Relaxed structures: P63/mmc LaSeF(0001) on P63/mmc YSF(0001)

2 cells of LaSeF(0001) on 2 of YSF(0001), with [2-1-10] along [1-210]; the film is strained by −4.2% and −4.2% in the plane and +3.0% along its normal. The learned potential PET-MAD placed the film on the substrate, for up to three pairs of terminations. DFT then relaxed up to 6 Å on each side of the interface, with the rest of the substrate held and the rest of the film rigid, and the same atoms of each slab alone.

The interface (22 F, 10 La, 12 S, 10 Se and 12 Y atoms), relaxed in r2SCAN+rVV10:
66
Lattice="2.0133 3.4872 0 -6.04 3.4872 0 0 0 60.48" pbc="T T F"
F -4.237 2.468 6.679
F -0.243 0.143 6.751
Y -4.265 4.778 7.054
S 0.027 4.632 9.622
S -4.038 4.656 9.563
Y -1.958 3.451 10.996
Y 1.96 3.517 11.079
S -4.027 2.325 12.482
S 0 2.325 12.482
F 0 0 15.217
F -2.013 1.162 15.217
Y -4.027 2.325 15.217
Y 0 2.325 15.217
F -2.013 3.487 15.217
F -4.027 4.65 15.217
S -4.027 2.325 17.951
S 0 2.325 17.951
Y 0 0 19.394
Y -2.013 3.487 19.394
S -2.013 1.162 20.836
S -4.027 4.65 20.836
F 0 0 23.571
Y -2.013 1.162 23.571
F -4.027 2.325 23.571
F 0 2.325 23.571
F -2.013 3.487 23.571
Y -4.027 4.65 23.571
S -2.059 1.191 26.328
S -3.974 4.621 26.285
Y -0.003 0.004 27.649
Y -2.007 3.486 27.847
S 0.079 2.281 29.149
S -4.107 2.374 29.205
F -1.959 3.462 31.187
F -1.863 1.082 31.702
F -3.964 4.622 31.683
Y -3.805 2.202 31.889
La 0.078 2.287 32.038
Se -5.827 3.373 33.965
Se -1.906 3.434 34.098
F 0.158 2.243 36.114
La -1.869 1.089 36.155
F -3.883 2.251 36.18
La -3.872 4.569 36.154
Se -5.889 3.41 38.269
Se -1.863 3.41 38.269
F -1.863 1.085 40.378
La -3.876 2.247 40.378
La 0.15 2.247 40.378
F -3.876 4.572 40.378
Se -5.889 3.41 42.487
Se -1.863 3.41 42.487
La -1.863 1.085 44.596
F -3.876 2.247 44.596
F 0.15 2.247 44.596
La -3.876 4.572 44.596
Se -5.889 3.41 46.705
Se -1.863 3.41 46.705
F -1.874 1.091 48.8
La 0.161 2.24 48.834
La -3.882 2.25 48.814
F -3.861 4.564 48.81
Se -5.853 3.385 50.905
Se -1.877 3.419 50.959
La -1.677 0.977 52.605
F -0.415 2.572 53.82

The strained slab of P63/mmc LaSeF(0001) alone (10 F, 10 La and 10 Se atoms), relaxed in r2SCAN+rVV10:
30
Lattice="2.0133 3.4872 0 -6.04 3.4872 0 0 0 35.84" pbc="T T F"
F -1.234 0.727 6.559
La -0.02 2.35 7.786
Se -5.868 3.401 9.434
Se -1.903 3.437 9.481
La -1.875 1.095 11.579
F 0.163 2.243 11.576
F -3.89 2.258 11.588
La -3.871 4.572 11.614
Se -5.889 3.412 13.702
Se -1.863 3.412 13.702
F -1.863 1.088 15.811
La -3.876 2.25 15.811
La 0.151 2.25 15.811
F -3.876 4.575 15.811
Se -5.889 3.412 17.92
Se -1.863 3.412 17.92
La -1.863 1.088 20.029
F -3.876 2.25 20.029
F 0.151 2.25 20.029
La -3.876 4.575 20.029
Se -5.889 3.412 22.137
Se -1.863 3.412 22.137
F -1.873 1.094 24.233
La -3.881 2.253 24.246
F -3.861 4.567 24.242
La 0.161 2.243 24.267
Se -5.853 3.388 26.338
Se -1.877 3.422 26.392
La -1.677 0.98 28.038
F -0.414 2.575 29.253

The interface (22 F, 10 La, 12 S, 10 Se and 12 Y atoms), relaxed in r2SCAN+rVV10:
66
Lattice="2.0133 3.4872 0 -6.04 3.4872 0 0 0 60.48" pbc="T T F"
F -4.237 2.468 6.907
F -0.243 0.143 6.979
Y -4.265 4.778 7.282
S -4.038 4.656 9.791
S 0.027 4.632 9.85
Y -1.958 3.451 11.224
Y 1.96 3.517 11.307
S -4.027 2.325 12.71
S 0 2.325 12.71
F 0 0 15.444
F -2.013 1.162 15.444
Y -4.027 2.325 15.444
Y 0 2.325 15.444
F -2.013 3.487 15.444
F -4.027 4.65 15.444
S -4.027 2.325 18.179
S 0 2.325 18.179
Y 0 0 19.621
Y -2.013 3.487 19.621
S -2.013 1.162 21.064
S -4.027 4.65 21.064
F 0 0 23.798
Y -2.013 1.162 23.798
F -4.027 2.325 23.798
F 0 2.325 23.798
F -2.013 3.487 23.798
Y -4.027 4.65 23.798
S 0.121 4.572 26.484
S -4.085 4.684 26.59
Y -1.98 3.457 27.758
Y -6.024 3.481 28.175
S -1.86 5.709 29.392
S -0.108 2.402 29.492
Y -1.83 3.51 31.467
F -2.067 1.314 31.809
Se -4.57 2.803 32.703
F -0.962 3.02 33.504
F -0.746 0.581 34.48
La -4.745 5.217 34.666
La -2.738 1.734 34.883
F -2.759 4.073 34.929
Se -4.81 2.931 36.888
Se -0.68 2.87 36.902
La -0.732 0.576 39.011
F -2.745 1.738 39.011
La -2.745 4.063 39.011
F -4.759 5.226 39.011
Se -4.759 2.901 41.12
Se -0.732 2.901 41.12
F -0.732 0.576 43.229
La -2.745 1.738 43.229
F -2.745 4.063 43.229
La -4.759 5.226 43.229
Se -4.759 2.901 45.338
Se -0.732 2.901 45.338
La -0.732 0.576 47.447
F -2.745 1.738 47.447
La -2.745 4.063 47.447
F -4.759 5.226 47.447
Se -0.815 2.946 49.548
Se -4.654 2.841 49.57
La -4.805 5.25 51.397
F -0.665 0.535 51.488
La -2.655 1.683 51.997
F -2.975 4.188 52.356
Se -0.482 2.754 53.587

The strained slab of P63/mmc LaSeF(0001) alone (10 F, 10 La and 10 Se atoms), relaxed in r2SCAN+rVV10:
30
Lattice="2.0133 3.4872 0 -6.04 3.4872 0 0 0 34.56" pbc="T T F"
Se -4.526 2.769 6.914
F -0.943 0.7 8.182
La -4.67 5.177 8.557
F -2.673 4.024 8.996
La -2.794 1.769 9.078
Se -0.625 2.841 10.928
Se -4.835 2.947 10.952
La -0.728 0.576 13.066
F -2.741 1.739 13.066
La -2.741 4.064 13.066
F -4.754 5.226 13.066
Se -4.754 2.901 15.175
Se -0.728 2.901 15.175
F -0.728 0.576 17.284
La -2.741 1.739 17.284
F -2.741 4.064 17.284
La -4.754 5.226 17.284
Se -4.754 2.901 19.393
Se -0.728 2.901 19.393
La -0.728 0.576 21.502
F -2.741 1.739 21.502
La -2.741 4.064 21.502
F -4.754 5.226 21.502
Se -4.65 2.842 23.624
Se -0.811 2.947 23.603
F -0.66 0.536 25.543
La -4.801 5.251 25.451
La -2.651 1.684 26.051
F -2.97 4.189 26.411
Se -0.478 2.754 27.641
